Relaxed point defects in ZnAlAsSe (R3m)

Each is one defect in a periodic cell, named by the atoms that it adds and removes. Nearby atoms may have rearranged, and its site needn't be the most stable one. Unless it was free, the lattice is the bulk crystal's, which may come from another functional.

Sb in place of one Se atom (Al12As12SbSe11Zn12, charge +3, atomic moments summing to 1.1 μB), loosely relaxed in r2SCAN:
48
Lattice="-8.0216 2.3156 -6.543 -2.0054 -8.1047 -6.543 -10.027 1.1578 6.543" pbc="T T T"
As -10.016 -5.786 -10.646
Al -10.058 -3.471 -9.878
Se -4.053 -6.934 -7.461
Se -8.031 -0.043 -7.461
Se -14.003 -3.453 -7.433
Se -10.009 -3.482 -7.426
Se -6.008 -3.474 -7.432
Zn -12.008 -4.639 -6.577
Zn -8.011 -4.627 -6.567
Zn -15.861 -4.746 -6.51
Zn -4.018 -4.633 -6.535
Zn -10.059 -1.178 -6.545
Zn -6.021 -1.17 -6.541
Zn -14.024 -1.148 -6.532
Zn -8.23 2.195 -6.521
As -16.066 -4.625 -4.092
As -12.059 -4.601 -4.114
As -7.977 -4.61 -4.097
As -4.01 -4.625 -4.121
As -18.049 -1.185 -4.095
As -14.028 -1.157 -4.115
As -10.022 -1.158 -4.129
As -6.007 -1.168 -4.126
As -12.029 2.314 -4.13
Al -10.027 -5.794 -3.602
Al -14.039 -5.826 -3.366
Al -10.057 1.138 -3.362
Al -5.99 -5.814 -3.345
Al -16.026 -2.31 -3.333
Al -12.025 -2.287 -3.334
Al -8.026 -2.286 -3.348
Al -4.024 -2.326 -3.331
Al -14.008 1.144 -3.336
Al -6.028 1.122 -3.338
Se -12.056 -2.29 -0.901
Se -7.984 -2.295 -0.896
Se -4.002 -2.316 -0.897
Se -14.03 1.126 -0.901
Se -10.006 1.171 -0.904
Se -6.01 1.175 -0.886
Sb -10.047 -5.793 -0.801
Zn -10.031 -3.251 0.03
Zn -12.017 0.011 -0.013
Zn -8.015 0.023 -0.042
Zn -4.043 -0.023 -0.004
As -12.044 -0.01 2.403
As -8.007 -0.045 2.422
Al -10.056 -1.144 3.178

Sb in place of one Se atom (Al12As12SbSe11Zn12, charge +2, atomic moments summing to 1.7 μB), loosely relaxed in r2SCAN:
48
Lattice="-8.0216 2.3156 -6.543 -2.0054 -8.1047 -6.543 -10.027 1.1578 6.543" pbc="T T T"
As -10.031 -5.795 -10.608
Al -10.053 -3.468 -9.876
Se -4.037 -6.943 -7.454
Se -14.015 -3.455 -7.452
Se -6.006 -3.472 -7.45
Se -8.032 -0.038 -7.459
Se -10.021 -3.474 -7.435
Zn -12.019 -4.638 -6.574
Zn -8.011 -4.625 -6.588
Zn -15.862 -4.749 -6.495
Zn -4.021 -4.634 -6.536
Zn -10.054 -1.173 -6.539
Zn -6.023 -1.172 -6.541
Zn -8.207 2.196 -6.466
As -16.059 -4.627 -4.089
As -12.058 -4.607 -4.128
As -7.972 -4.605 -4.149
As -4.01 -4.624 -4.124
As -18.049 -1.178 -4.093
As -14.027 -1.155 -4.125
As -10.025 -1.156 -4.124
As -6.007 -1.165 -4.127
As -12.029 2.313 -4.125
Al -10.004 -5.776 -3.559
Al -14.029 -5.818 -3.354
Al -5.996 -5.803 -3.362
Al -8.02 -2.294 -3.363
Al -16.018 -2.305 -3.344
Al -12.023 -2.294 -3.346
Al -4.019 -2.322 -3.335
Al -10.054 1.14 -3.336
Al -6.023 1.127 -3.334
Al -14.013 1.151 -3.346
Se -12.059 -2.297 -0.91
Se -7.993 -2.304 -0.911
Se -4.005 -2.315 -0.901
Se -14.036 1.125 -0.91
Se -10.025 1.157 -0.891
Se -6.009 1.163 -0.893
Sb -10.058 -5.805 -0.833
Zn -6.006 -3.465 0.002
Zn -10.035 -3.257 0.044
Zn -12.03 0.002 0.001
Zn -8.016 0.015 -0.033
Zn -4.033 -0.019 0.002
As -12.044 -0.009 2.415
As -8.01 -0.035 2.414
Al -10.045 -1.139 3.186

Sb in place of one Se atom (Al24As24SbSe23Zn24, charge -1), relaxed in r2SCAN:
96
Lattice="12.0324 6.9469 0 12.0324 -6.9469 0 -4.0108 4.6313 -13.086" pbc="T T T"
Zn 6.053 1.139 -13.066
Zn 4.01 4.663 -13.067
Zn 13.999 8.082 -13.072
As 8.023 -2.319 -10.671
As 10.032 1.153 -10.666
As 14.044 1.167 -10.672
As 0.004 4.629 -10.673
As 8.012 4.619 -10.674
As 12.027 4.629 -10.662
As 16.042 4.643 -10.679
As 6.016 8.111 -10.668
As 10.02 8.099 -10.668
As 1.961 1.141 -10.636
As 6.048 1.137 -10.629
As 4.009 4.672 -10.626
Al 4.002 0.016 -9.914
Al 8.035 -0.01 -9.869
Al 12.045 0 -9.91
Al -2.001 3.469 -9.903
Al 2.015 3.467 -9.906
Al 6.003 3.463 -9.899
Al 10.023 3.469 -9.898
Al 14.044 3.479 -9.9
Al 18.045 3.478 -9.9
Al 8.018 6.934 -9.911
Al 12.017 6.938 -9.861
Al 4.014 6.962 -9.863
Se 10.029 -3.48 -7.463
Se 3.992 0.011 -7.473
Se 12.056 0.008 -7.475
Se 1.999 3.479 -7.457
Se 6.016 3.464 -7.451
Se 10.022 3.464 -7.455
Se 14.042 3.483 -7.456
Se 18.046 3.48 -7.459
Se 8.016 6.922 -7.476
Se 8.042 -0.016 -7.436
Se 16.049 0.02 -7.425
Se 12.008 6.939 -7.424
Zn 10.065 -1.157 -6.561
Zn 5.993 -1.138 -6.565
Zn 20.046 2.287 -6.572
Zn 14.043 -1.159 -6.542
Zn 0.002 2.319 -6.537
Zn 4 2.317 -6.544
Zn 8.018 2.302 -6.535
Zn 12.04 2.319 -6.55
Zn 16.042 2.331 -6.522
Zn 6.017 5.781 -6.541
Zn 10.01 5.779 -6.529
Zn 14.035 5.795 -6.54
As 5.993 -1.145 -4.165
As 10.053 -1.149 -4.159
As 20.049 2.29 -4.171
As 12.028 -4.631 -4.115
As 14.037 -1.154 -4.122
As 18.047 -1.161 -4.122
As 4.007 2.318 -4.124
As 8.018 2.311 -4.113
As 12.035 2.316 -4.128
As 16.048 2.326 -4.106
As 10.02 5.784 -4.114
As 14.034 5.79 -4.121
Al 8.022 -2.317 -3.439
Al 16.043 -2.315 -3.351
Al 12.032 4.629 -3.351
Al 12.031 -2.315 -3.34
Al 6.012 1.149 -3.341
Al 2.005 1.158 -3.349
Al 10.031 1.15 -3.345
Al 14.043 1.161 -3.349
Al 18.056 1.156 -3.341
Al 22.05 1.159 -3.345
Al 8.018 4.625 -3.344
Al 16.048 4.642 -3.335
Sb 8.021 -2.321 -0.884
Se 12.08 -2.325 -0.906
Se 16.039 -2.316 -0.913
Se 14.023 1.145 -0.909
Se 18.016 1.114 -0.907
Se 22.094 1.119 -0.91
Se 2.014 1.159 -0.911
Se 5.994 1.201 -0.905
Se 10.041 1.207 -0.908
Se 8.017 4.637 -0.908
Se 12.03 4.63 -0.914
Se 15.986 4.622 -0.904
Zn 14.054 -3.474 -0.006
Zn 18.038 -3.459 -0.011
Zn 4.02 -0.015 -0.014
Zn 12.006 -0.011 -0.014
Zn 16.025 -0.013 -0.003
Zn 20.057 0.019 -0.021
Zn 10.027 3.494 -0.009
Zn 14.011 3.459 -0.009
Zn 12.048 6.935 -0.012

Sb in place of one Se atom (Al24As24SbSe23Zn24, atomic moments summing to 0.6 μB), loosely relaxed in r2SCAN:
96
Lattice="12.0324 6.9469 0 12.0324 -6.9469 0 -4.0108 4.6313 -13.086" pbc="T T T"
Zn 6.129 1.137 -13.067
Zn 10.063 1.154 -13.069
Zn 14.028 1.179 -13.076
Zn -3.981 4.62 -13.08
Zn 0.007 4.641 -13.081
Zn 8.012 4.634 -13.082
Zn 6.014 8.137 -13.072
Zn 4 4.705 -13.006
As 8.035 -2.309 -10.651
As 2.021 1.18 -10.695
As 0.002 4.636 -10.657
As 8.021 4.626 -10.662
As 12.034 4.642 -10.67
As 16.046 4.641 -10.666
As 10.024 8.108 -10.666
As 6.063 1.145 -10.626
As 10.045 1.157 -10.646
As 14.039 1.173 -10.646
As 4.019 4.685 -10.588
As 6.019 8.126 -10.648
Al 4.031 0.011 -9.918
Al 8.052 -0.003 -9.85
Al 12.043 0.001 -9.871
Al -1.999 3.474 -9.88
Al 2.015 3.494 -9.892
Al 6.019 3.469 -9.881
Al 10.032 3.475 -9.887
Al 14.039 3.487 -9.888
Al 18.057 3.491 -9.881
Al 8.019 6.941 -9.902
Al 12.035 6.957 -9.906
Al 4.017 6.984 -9.843
Se 3.993 0.01 -7.475
Se 8.022 6.93 -7.467
Se 12.032 6.958 -7.465
Se 10.033 -3.479 -7.437
Se 8.043 -0.015 -7.41
Se 12.031 -0.01 -7.426
Se 16.044 0.02 -7.41
Se 2.003 3.472 -7.447
Se 6.022 3.461 -7.438
Se 10.029 3.468 -7.446
Se 14.034 3.478 -7.444
Se 18.042 3.484 -7.44
Zn 5.994 -1.131 -6.569
Zn 20.047 2.29 -6.586
Zn 14.032 5.794 -6.552
Zn 10.04 -1.175 -6.507
Zn 14.04 -1.166 -6.535
Zn 0.013 2.319 -6.534
Zn 4.006 2.316 -6.545
Zn 8.025 2.308 -6.526
Zn 12.039 2.317 -6.535
Zn 16.033 2.326 -6.52
Zn 6.023 5.782 -6.547
Zn 10.026 5.788 -6.548
As 5.972 -1.142 -4.152
As 20.049 2.252 -4.175
As 12.031 -4.636 -4.114
As 10.008 -1.179 -4.058
As 14.029 -1.163 -4.116
As 18.039 -1.174 -4.128
As 4.007 2.306 -4.124
As 8.015 2.312 -4.104
As 12.017 2.3 -4.112
As 16.034 2.319 -4.106
As 10.02 5.783 -4.128
As 14.016 5.788 -4.133
Al 7.942 -2.388 -3.476
Al 16.036 -2.328 -3.352
Al 18.038 1.138 -3.364
Al 12.021 4.621 -3.352
Al 16.02 4.638 -3.356
Al 12.037 -2.331 -3.322
Al 22.067 1.145 -3.34
Al 2.006 1.152 -3.345
Al 6.014 1.158 -3.325
Al 10.008 1.153 -3.312
Al 14.029 1.152 -3.344
Al 8.018 4.63 -3.341
Sb 8.085 -2.29 -0.859
Se 12.109 -2.311 -0.893
Se 16.049 -2.313 -0.909
Se 18.048 1.134 -0.927
Se 22.101 1.129 -0.904
Se 2.014 1.162 -0.907
Se 5.998 1.202 -0.889
Se 10.034 1.199 -0.877
Se 14.038 1.154 -0.906
Se 8.018 4.642 -0.902
Se 12.027 4.634 -0.908
Se 15.979 4.648 -0.919
Zn 17.937 3.444 -0.054
Zn 16.043 -0.009 -0.009
Zn 20.08 0.015 -0.004
Zn 14.003 3.462 -0.004
